Relaxed structures: Fm-3m GeTe(111) on Pnma BaCu2Se2(101)

4 cells of GeTe(111) on 1 of BaCu2Se2(101), with [10-1] along [010]; the film is strained by −0.7% and −1.4% in the plane and +1.1% along its normal. The learned potential PET-MAD placed the film on the substrate, for up to three pairs of terminations. DFT then relaxed up to 6 Å on each side of the interface, with the rest of the substrate held and the rest of the film rigid, and the same atoms of each slab alone.

The strained slab of Fm-3m GeTe(111) alone (28 Ge and 28 Te atoms), relaxed in r2SCAN+rVV10:
56
Lattice="4.1754 0 0 0 14.3544 0 0 0 38.4" pbc="T T F"
Ge 1.042 1.903 7.416
Ge 1.042 9.083 7.416
Te 3.13 3.183 8.746
Te 1.042 6.712 8.746
Te 3.13 10.362 8.746
Te 1.042 13.887 8.746
Ge 3.13 0.682 10.288
Ge 3.13 7.861 10.289
Ge 1.042 4.284 10.776
Ge 1.042 11.461 10.776
Te 1.042 1.937 12.289
Te 3.13 5.552 12.263
Te 1.042 9.115 12.289
Te 3.13 12.729 12.263
Ge 3.13 3.114 13.995
Ge 1.042 6.703 13.995
Ge 3.13 10.291 13.995
Ge 1.042 13.88 13.995
Te 3.13 0.722 15.73
Te 1.042 4.31 15.73
Te 3.13 7.899 15.73
Te 1.042 11.487 15.73
Ge 1.042 1.918 17.464
Ge 3.13 5.506 17.464
Ge 1.042 9.095 17.464
Ge 3.13 12.684 17.464
Te 3.13 3.114 19.198
Te 1.042 6.703 19.198
Te 3.13 10.291 19.198
Te 1.042 13.88 19.198
Ge 3.13 0.722 20.933
Ge 1.042 4.31 20.933
Ge 3.13 7.899 20.933
Ge 1.042 11.487 20.933
Te 1.042 1.918 22.667
Te 3.13 5.506 22.667
Te 1.042 9.095 22.667
Te 3.13 12.684 22.667
Ge 3.13 3.114 24.402
Ge 1.042 6.703 24.402
Ge 3.13 10.291 24.402
Ge 1.042 13.88 24.402
Te 1.045 4.255 26.102
Te 1.045 11.432 26.102
Te 3.131 0.686 26.187
Te 3.131 7.863 26.187
Ge 1.04 1.965 27.668
Ge 1.04 9.142 27.668
Ge 3.131 5.519 28.156
Ge 3.131 12.696 28.156
Te 3.135 3.032 29.724
Te 1.045 6.624 29.696
Te 3.135 10.209 29.724
Te 1.045 13.802 29.696
Ge 1.044 4.27 31.105
Ge 1.044 11.447 31.105

The interface (16 Ba, 32 Cu, 28 Ge, 32 Se and 28 Te atoms), relaxed in r2SCAN+rVV10:
136
Lattice="4.1754 0 0 0 14.3544 0 0 0 67.2" pbc="T T F"
Se 1.056 13.935 7.157
Se 3.129 6.117 7.47
Cu 3.143 0.477 7.86
Ba 1.041 3.623 8.02
Cu 3.129 8.216 8.585
Cu 1.04 6.743 8.683
Ba 3.129 11.834 9.026
Se 1.045 9.258 9.402
Cu 1.048 0.374 9.464
Se 3.131 1.86 9.877
Se 1.043 5.265 10.712
Cu 3.131 4.032 10.948
Se 1.043 13.001 11.204
Cu 1.044 10.412 11.602
Ba 3.129 7.47 11.662
Ba 1.044 1.601 12.523
Cu 3.131 12.97 12.468
Se 3.131 10.409 12.922
Cu 1.044 5.1 13.252
Se 3.131 3.861 13.479
Se 1.044 7.348 14.267
Se 3.131 14.252 14.576
Cu 3.131 8.717 14.766
Ba 1.044 11.634 15.049
Cu 3.131 2.238 15.383
Cu 1.044 0.56 15.873
Ba 3.131 5.519 16.207
Cu 1.044 8.435 16.491
Se 1.044 2.9 16.681
Se 3.131 9.804 16.99
Se 1.044 13.291 17.778
Cu 3.131 12.053 18.005
Se 1.044 6.743 18.335
Ba 3.131 1.198 18.733
Cu 1.044 4.182 18.789
Cu 3.131 6.669 19.591
Ba 1.044 9.654 19.647
Se 3.131 4.108 20.046
Cu 1.044 13.153 20.375
Se 3.131 11.915 20.603
Se 1.044 1.047 21.391
Se 3.131 7.951 21.699
Cu 3.131 2.416 21.889
Ba 1.044 5.332 22.173
Cu 3.131 10.291 22.507
Cu 1.044 8.613 22.997
Ba 3.131 13.572 23.331
Cu 1.044 2.134 23.614
Se 1.044 10.953 23.805
Se 3.131 3.503 24.113
Se 1.044 6.99 24.901
Cu 3.131 5.751 25.128
Se 1.044 0.442 25.458
Ba 3.131 9.251 25.857
Cu 1.044 12.235 25.912
Cu 3.131 0.368 26.715
Ba 1.044 3.352 26.77
Se 3.131 12.161 27.169
Cu 1.044 6.851 27.499
Se 3.131 5.613 27.726
Se 1.044 9.1 28.514
Se 3.131 1.65 28.823
Cu 3.131 10.469 29.013
Ba 1.044 13.385 29.297
Cu 3.145 4.001 29.638
Cu 1.061 2.407 30.043
Ba 3.027 7.281 30.448
Cu 0.987 10.216 30.814
Se 1.072 4.668 30.983
Se 3.091 11.541 31.248
Se 1.095 0.76 31.887
Cu 3.192 13.773 32.285
Se 0.759 8.534 32.641
Ba 3.215 2.929 32.964
Cu 1.21 5.737 33.284
Cu 2.737 7.782 33.789
Cu 1.545 0.211 34.182
Ba 1.545 11.145 34.222
Se 3.325 5.625 34.49
Se 3.632 13.466 34.694
Ge 1.907 8.178 36.071
Ge 1.628 1.266 36.282
Te 3.895 9.716 37.292
Te 3.719 2.581 37.525
Te 1.661 6.024 37.611
Te 1.629 13.309 37.698
Ge 3.791 7.218 39.11
Ge 3.734 0.091 39.203
Ge 1.675 10.817 39.488
Ge 1.689 3.646 39.564
Te 3.75 4.966 41.033
Te 3.776 12.104 41.019
Te 1.65 8.539 41.128
Te 1.653 1.364 41.154
Ge 3.756 2.525 42.808
Ge 1.668 6.114 42.808
Ge 3.756 9.703 42.808
Ge 1.668 13.291 42.808
Te 3.756 0.133 44.542
Te 1.668 3.722 44.542
Te 3.756 7.31 44.542
Te 1.668 10.899 44.542
Ge 1.668 1.329 46.276
Ge 3.756 4.918 46.276
Ge 1.668 8.506 46.276
Ge 3.756 12.095 46.276
Te 3.756 2.525 48.011
Te 1.668 6.114 48.011
Te 3.756 9.703 48.011
Te 1.668 13.291 48.011
Ge 3.756 0.133 49.745
Ge 1.668 3.722 49.745
Ge 3.756 7.31 49.745
Ge 1.668 10.899 49.745
Te 1.668 1.329 51.48
Te 3.756 4.918 51.48
Te 1.668 8.506 51.48
Te 3.756 12.095 51.48
Ge 3.756 2.525 53.214
Ge 1.668 6.114 53.214
Ge 3.756 9.703 53.214
Ge 1.668 13.291 53.214
Te 1.671 3.667 54.915
Te 1.671 10.844 54.915
Te 3.757 0.097 55
Te 3.757 7.275 55
Ge 1.666 1.376 56.48
Ge 1.666 8.554 56.48
Ge 3.757 4.93 56.969
Ge 3.757 12.107 56.969
Te 3.761 2.443 58.536
Te 1.671 6.036 58.509
Te 3.761 9.62 58.536
Te 1.671 13.213 58.509
Ge 1.67 3.681 59.917
Ge 1.67 10.859 59.917

The interface (16 Ba, 32 Cu, 28 Ge, 32 Se and 28 Te atoms), relaxed in r2SCAN+rVV10:
136
Lattice="4.1754 0 0 0 14.3544 0 0 0 67.2" pbc="T T F"
Se 1.048 4.596 6.573
Cu 3.134 5.086 7.435
Ba 1.041 7.758 7.546
Se 3.13 10.173 8.179
Cu 1.043 11.342 8.406
Se 1.047 13.693 9.042
Se 3.133 6.285 9.587
Cu 3.135 0.284 9.762
Ba 1.044 3.599 9.771
Cu 3.128 8.693 10.203
Cu 1.044 6.883 10.809
Ba 3.13 11.788 11.103
Cu 1.043 0.345 11.346
Se 1.043 9.238 11.527
Se 3.132 1.825 11.678
Se 1.044 5.238 12.612
Cu 3.131 4 12.84
Se 1.044 13.045 13.169
Ba 3.131 7.499 13.568
Cu 1.044 10.483 13.624
Cu 3.131 12.97 14.426
Ba 1.044 1.601 14.482
Se 3.131 10.409 14.88
Cu 1.044 5.1 15.21
Se 3.131 3.861 15.437
Se 1.044 7.348 16.225
Se 3.131 14.252 16.534
Cu 3.131 8.717 16.724
Ba 1.044 11.634 17.008
Cu 3.131 2.238 17.342
Cu 1.044 0.56 17.832
Ba 3.131 5.519 18.166
Cu 1.044 8.435 18.449
Se 1.044 2.9 18.639
Se 3.131 9.804 18.948
Se 1.044 13.291 19.736
Cu 3.131 12.053 19.963
Se 1.044 6.743 20.293
Ba 3.131 1.198 20.692
Cu 1.044 4.182 20.747
Cu 3.131 6.669 21.55
Ba 1.044 9.654 21.605
Se 3.131 4.108 22.004
Cu 1.044 13.153 22.334
Se 3.131 11.915 22.561
Se 1.044 1.047 23.349
Se 3.131 7.951 23.657
Cu 3.131 2.416 23.848
Ba 1.044 5.332 24.131
Cu 3.131 10.291 24.465
Cu 1.044 8.613 24.955
Ba 3.131 13.572 25.289
Cu 1.044 2.134 25.573
Se 1.044 10.953 25.763
Se 3.131 3.503 26.072
Se 1.044 6.99 26.86
Cu 3.131 5.751 27.087
Se 1.044 0.442 27.416
Ba 3.131 9.251 27.815
Cu 1.044 12.235 27.871
Cu 3.131 0.368 28.673
Ba 1.044 3.352 28.729
Se 3.131 12.161 29.128
Cu 1.044 6.851 29.457
Se 3.131 5.613 29.684
Se 1.04 9.094 30.487
Se 3.092 1.638 30.795
Cu 3.107 10.583 30.971
Ba 1.017 13.426 31.285
Cu 3.192 3.977 31.627
Cu 0.963 2.202 32.201
Ba 3.134 7.364 32.276
Cu 1.002 10.514 32.53
Se 1.144 4.557 32.871
Se 3.087 11.381 33.302
Se 0.897 0.611 34.118
Cu 2.96 13.646 34.351
Cu 1.434 5.986 34.786
Ba 3.111 2.93 35.094
Se 3.642 7.147 35.275
Ge 2.382 13.017 36.651
Ge 2.217 5.805 37.016
Te 0.261 11.689 37.932
Te 2.188 0.954 38.122
Te 4.151 4.355 38.347
Te 2.022 8.096 38.328
Ge 0.091 14.106 39.699
Ge 4.163 6.97 39.873
Ge 2.211 3.357 40.152
Ge 2.101 10.545 40.184
Te 4.16 2.02 41.744
Te 0.044 9.27 41.672
Te 2.139 12.851 41.691
Te 2.071 5.65 41.792
Ge 2.109 0.897 43.442
Ge 0.021 4.485 43.442
Ge 2.109 8.074 43.442
Ge 0.021 11.662 43.442
Te 2.109 3.289 45.176
Te 0.021 6.878 45.176
Te 2.109 10.466 45.176
Te 0.021 14.055 45.176
Ge 0.021 2.093 46.911
Ge 2.109 5.681 46.911
Ge 0.021 9.27 46.911
Ge 2.109 12.858 46.911
Te 2.109 0.897 48.645
Te 0.021 4.485 48.645
Te 2.109 8.074 48.645
Te 0.021 11.662 48.645
Ge 2.109 3.289 50.38
Ge 0.021 6.878 50.38
Ge 2.109 10.466 50.38
Ge 0.021 14.055 50.38
Te 0.021 2.093 52.114
Te 2.109 5.681 52.114
Te 0.021 9.27 52.114
Te 2.109 12.858 52.114
Ge 2.109 0.897 53.848
Ge 0.021 4.485 53.848
Ge 2.109 8.074 53.848
Ge 0.021 11.662 53.848
Te 2.112 3.344 55.549
Te 2.112 10.521 55.549
Te 0.022 6.913 55.634
Te 0.022 14.091 55.634
Ge 2.107 5.634 57.115
Ge 2.107 12.811 57.115
Ge 0.023 2.08 57.603
Ge 0.023 9.257 57.603
Te 2.112 0.975 59.143
Te 2.112 8.152 59.143
Te 0.026 4.567 59.17
Te 0.026 11.745 59.17
Ge 2.111 3.329 60.552
Ge 2.111 10.506 60.552
